Relaxed structures from a DFT study of SiI adsorbed on Si-terminated tetragonal WSi2(112)

They can include metastable forms and reference structures, such as a clean host or a free molecule. Learned potentials proposed many of the starting structures, and made any amorphous part.

A slab (ISi61W24), relaxed in rev-vdW-DF2 with the first 48 atoms held:
86
Lattice="12.8777 0 0 -3.2607 9.6582 0 0 0 25" pbc="T T F"
Si 3.079 3.092 6
Si 9.518 3.092 6
Si -0.154 6.311 6
Si 6.285 6.311 6
Si 3.051 9.531 6
Si 9.49 9.531 6
Si 5.51 2.3 6.67
Si 11.949 2.3 6.67
Si 2.276 5.519 6.67
Si 8.715 5.519 6.67
Si -0.957 8.739 6.67
Si 5.482 8.739 6.67
W 1.479 1.485 7.322
W 7.918 1.485 7.322
W 4.685 4.705 7.322
W 11.124 4.705 7.322
W 1.451 7.924 7.322
W 7.89 7.924 7.322
Si 3.887 0.671 7.973
Si 10.326 0.671 7.973
Si 0.654 3.89 7.973
Si 7.093 3.89 7.973
Si 3.86 7.109 7.973
Si 10.299 7.109 7.973
Si 3.085 3.098 8.643
Si 9.524 3.098 8.643
Si -0.148 6.317 8.643
Si 6.29 6.317 8.643
Si 3.057 9.537 8.643
Si 9.496 9.537 8.643
W 5.493 2.283 9.294
W 11.932 2.283 9.294
W 2.26 5.503 9.294
W 8.699 5.503 9.294
W -0.973 8.722 9.294
W 5.465 8.722 9.294
Si 1.462 1.468 9.946
Si 7.901 1.468 9.946
Si 4.668 4.688 9.946
Si 11.107 4.688 9.946
Si 1.435 7.907 9.946
Si 7.874 7.907 9.946
Si 3.893 0.676 10.616
Si 10.332 0.676 10.616
Si 0.66 3.896 10.616
Si 7.099 3.896 10.616
Si 3.866 7.115 10.616
Si 10.304 7.115 10.616
W 3.078 3.099 11.293
W 9.517 3.085 11.306
W -0.161 6.31 11.284
W 6.281 6.304 11.281
W 3.061 9.53 11.294
W 9.481 9.53 11.282
Si 5.5 2.286 11.922
Si 11.937 2.302 11.896
Si 2.279 5.515 11.886
Si 8.698 5.523 11.901
Si -0.966 8.739 11.879
Si 5.481 8.717 11.896
Si 7.939 1.437 12.524
Si 1.442 1.444 12.733
Si 4.663 4.703 12.725
Si 11.133 4.704 12.715
Si 1.412 7.896 12.73
Si 7.876 7.879 12.751
W 3.904 0.692 13.172
W 10.357 0.701 13.18
W 0.676 3.938 13.188
W 7.143 3.892 13.177
W 3.901 7.149 13.2
W 10.332 7.165 13.183
Si 2.956 3.067 13.896
Si 9.553 3.061 13.936
Si 6.309 6.218 13.92
Si -0.186 6.311 13.907
Si 2.992 9.507 13.925
Si 9.474 9.498 13.907
Si -0.698 2.213 14.423
Si 9.016 5.418 14.422
Si 2.208 5.741 14.398
Si 5.828 8.548 14.401
Si -0.86 8.78 14.395
Si 5.203 2.628 14.475
Si 7.414 1.905 14.91
I 8.188 1.713 17.278

A slab (ISi61W24), relaxed in rev-vdW-DF2 with the first 48 atoms held:
86
Lattice="12.8777 0 0 -3.2607 9.6582 0 0 0 25" pbc="T T F"
Si 3.079 3.092 6
Si 9.518 3.092 6
Si -0.154 6.311 6
Si 6.285 6.311 6
Si 3.051 9.531 6
Si 9.49 9.531 6
Si 5.51 2.3 6.67
Si 11.949 2.3 6.67
Si 2.276 5.519 6.67
Si 8.715 5.519 6.67
Si -0.957 8.739 6.67
Si 5.482 8.739 6.67
W 1.479 1.485 7.322
W 7.918 1.485 7.322
W 4.685 4.705 7.322
W 11.124 4.705 7.322
W 1.451 7.924 7.322
W 7.89 7.924 7.322
Si 3.887 0.671 7.973
Si 10.326 0.671 7.973
Si 0.654 3.89 7.973
Si 7.093 3.89 7.973
Si 3.86 7.109 7.973
Si 10.299 7.109 7.973
Si 3.085 3.098 8.643
Si 9.524 3.098 8.643
Si -0.148 6.317 8.643
Si 6.29 6.317 8.643
Si 3.057 9.537 8.643
Si 9.496 9.537 8.643
W 5.493 2.283 9.294
W 11.932 2.283 9.294
W 2.26 5.503 9.294
W 8.699 5.503 9.294
W -0.973 8.722 9.294
W 5.465 8.722 9.294
Si 1.462 1.468 9.946
Si 7.901 1.468 9.946
Si 4.668 4.688 9.946
Si 11.107 4.688 9.946
Si 1.435 7.907 9.946
Si 7.874 7.907 9.946
Si 3.893 0.676 10.616
Si 10.332 0.676 10.616
Si 0.66 3.896 10.616
Si 7.099 3.896 10.616
Si 3.866 7.115 10.616
Si 10.304 7.115 10.616
W 3.093 3.079 11.331
W 9.514 3.086 11.268
W -0.162 6.312 11.266
W 6.278 6.31 11.276
W 3.056 9.529 11.287
W 9.48 9.533 11.281
Si 11.941 2.293 11.881
Si 2.282 5.514 11.884
Si 8.71 5.524 11.875
Si -0.97 8.726 11.862
Si 5.473 8.728 11.882
Si 5.494 2.297 11.974
Si 7.941 1.471 12.638
Si 11.078 4.68 12.746
Si 1.409 7.91 12.726
Si 7.866 7.892 12.745
Si 1.44 1.488 12.754
Si 4.696 4.697 12.76
W 3.908 0.659 13.204
W 10.347 0.707 13.191
W 0.651 3.938 13.165
W 7.156 3.928 13.177
W 3.893 7.148 13.186
W 10.317 7.134 13.177
Si 9.485 3.074 13.889
Si 2.954 3.246 13.925
Si -0.215 6.314 13.878
Si 6.279 6.268 13.896
Si 3.013 9.478 13.906
Si 9.441 9.549 13.897
Si -1.079 8.907 14.336
Si 11.876 2.509 14.4
Si 8.778 5.564 14.383
Si 2.113 5.815 14.399
Si 5.672 8.656 14.388
Si 6.083 2.124 14.591
Si 3.957 1.827 15.434
I 2.714 1.59 17.566

A slab (ISi61W24), relaxed in rev-vdW-DF2 with the first 48 atoms held:
86
Lattice="12.8777 0 0 -3.2607 9.6582 0 0 0 25" pbc="T T F"
Si 3.079 3.092 6
Si 9.518 3.092 6
Si -0.154 6.311 6
Si 6.285 6.311 6
Si 3.051 9.531 6
Si 9.49 9.531 6
Si 5.51 2.3 6.67
Si 11.949 2.3 6.67
Si 2.276 5.519 6.67
Si 8.715 5.519 6.67
Si -0.957 8.739 6.67
Si 5.482 8.739 6.67
W 1.479 1.485 7.322
W 7.918 1.485 7.322
W 4.685 4.705 7.322
W 11.124 4.705 7.322
W 1.451 7.924 7.322
W 7.89 7.924 7.322
Si 3.887 0.671 7.973
Si 10.326 0.671 7.973
Si 0.654 3.89 7.973
Si 7.093 3.89 7.973
Si 3.86 7.109 7.973
Si 10.299 7.109 7.973
Si 3.085 3.098 8.643
Si 9.524 3.098 8.643
Si -0.148 6.317 8.643
Si 6.29 6.317 8.643
Si 3.057 9.537 8.643
Si 9.496 9.537 8.643
W 5.493 2.283 9.294
W 11.932 2.283 9.294
W 2.26 5.503 9.294
W 8.699 5.503 9.294
W -0.973 8.722 9.294
W 5.465 8.722 9.294
Si 1.462 1.468 9.946
Si 7.901 1.468 9.946
Si 4.668 4.688 9.946
Si 11.107 4.688 9.946
Si 1.435 7.907 9.946
Si 7.874 7.907 9.946
Si 3.893 0.676 10.616
Si 10.332 0.676 10.616
Si 0.66 3.896 10.616
Si 7.099 3.896 10.616
Si 3.866 7.115 10.616
Si 10.304 7.115 10.616
W 3.087 3.091 11.294
W 9.508 3.091 11.282
W -0.156 6.319 11.293
W 6.283 6.303 11.306
W 3.047 9.523 11.282
W 9.483 9.529 11.284
Si 5.508 2.278 11.895
Si 11.94 2.299 11.879
Si 2.266 5.507 11.924
Si 8.704 5.522 11.894
Si -0.954 8.735 11.886
Si 5.465 8.742 11.899
Si 4.705 4.656 12.529
Si 1.438 1.459 12.732
Si 11.085 4.664 12.732
Si 1.43 7.922 12.726
Si 7.9 7.922 12.715
Si 7.904 1.439 12.751
W 3.928 0.711 13.2
W 10.36 0.725 13.182
W 0.669 3.912 13.171
W 7.125 3.921 13.179
W 3.911 7.111 13.177
W 10.321 7.155 13.188
Si 3.018 3.07 13.925
Si 9.502 3.059 13.907
Si -0.278 6.287 13.896
Si 6.321 6.282 13.932
Si 3.075 9.438 13.92
Si 9.457 9.531 13.908
Si 5.855 2.11 14.398
Si 12.026 2.358 14.394
Si 8.94 5.435 14.42
Si 5.779 8.639 14.418
Si -1.031 8.965 14.396
Si 1.966 5.845 14.477
Si 4.172 5.131 14.915
I 4.974 4.936 17.272

A slab (ISi61W24), relaxed in rev-vdW-DF2 with the first 48 atoms held:
86
Lattice="12.8777 0 0 -3.2607 9.6582 0 0 0 25" pbc="T T F"
Si 3.079 3.092 6
Si 9.518 3.092 6
Si -0.154 6.311 6
Si 6.285 6.311 6
Si 3.051 9.531 6
Si 9.49 9.531 6
Si 5.51 2.3 6.67
Si 11.949 2.3 6.67
Si 2.276 5.519 6.67
Si 8.715 5.519 6.67
Si -0.957 8.739 6.67
Si 5.482 8.739 6.67
W 1.479 1.485 7.322
W 7.918 1.485 7.322
W 4.685 4.705 7.322
W 11.124 4.705 7.322
W 1.451 7.924 7.322
W 7.89 7.924 7.322
Si 3.887 0.671 7.973
Si 10.326 0.671 7.973
Si 0.654 3.89 7.973
Si 7.093 3.89 7.973
Si 3.86 7.109 7.973
Si 10.299 7.109 7.973
Si 3.085 3.098 8.643
Si 9.524 3.098 8.643
Si -0.148 6.317 8.643
Si 6.29 6.317 8.643
Si 3.057 9.537 8.643
Si 9.496 9.537 8.643
W 5.493 2.283 9.294
W 11.932 2.283 9.294
W 2.26 5.503 9.294
W 8.699 5.503 9.294
W -0.973 8.722 9.294
W 5.465 8.722 9.294
Si 1.462 1.468 9.946
Si 7.901 1.468 9.946
Si 4.668 4.688 9.946
Si 11.107 4.688 9.946
Si 1.435 7.907 9.946
Si 7.874 7.907 9.946
Si 3.893 0.676 10.616
Si 10.332 0.676 10.616
Si 0.66 3.896 10.616
Si 7.099 3.896 10.616
Si 3.866 7.115 10.616
Si 10.304 7.115 10.616
W 3.084 3.09 11.285
W 9.508 3.094 11.28
W -0.14 6.3 11.331
W 6.281 6.305 11.267
W 3.046 9.529 11.277
W 9.482 9.532 11.265
Si 5.501 2.29 11.882
Si 11.934 2.286 11.865
Si 8.708 5.511 11.882
Si -0.952 8.734 11.885
Si 5.476 8.744 11.876
Si 2.261 5.515 11.976
Si 4.707 4.691 12.636
Si 1.437 1.472 12.725
Si 7.893 1.453 12.749
Si 7.845 7.9 12.741
Si 11.083 4.706 12.754
Si 1.463 7.917 12.761
W 3.92 0.71 13.185
W 10.343 0.697 13.176
W 0.673 3.879 13.206
W 7.114 3.928 13.192
W 3.923 7.146 13.176
W 10.294 7.157 13.166
Si 3.04 3.042 13.904
Si 9.468 3.109 13.896
Si 6.255 6.293 13.885
Si -0.28 6.463 13.925
Si 3.048 9.484 13.897
Si 9.428 9.535 13.876
Si 11.824 2.467 14.342
Si 5.701 2.214 14.387
Si 8.646 5.725 14.403
Si 5.558 8.769 14.386
Si -1.122 9.037 14.398
Si 2.846 5.346 14.592
Si 0.723 5.047 15.438
I -0.516 4.838 17.573
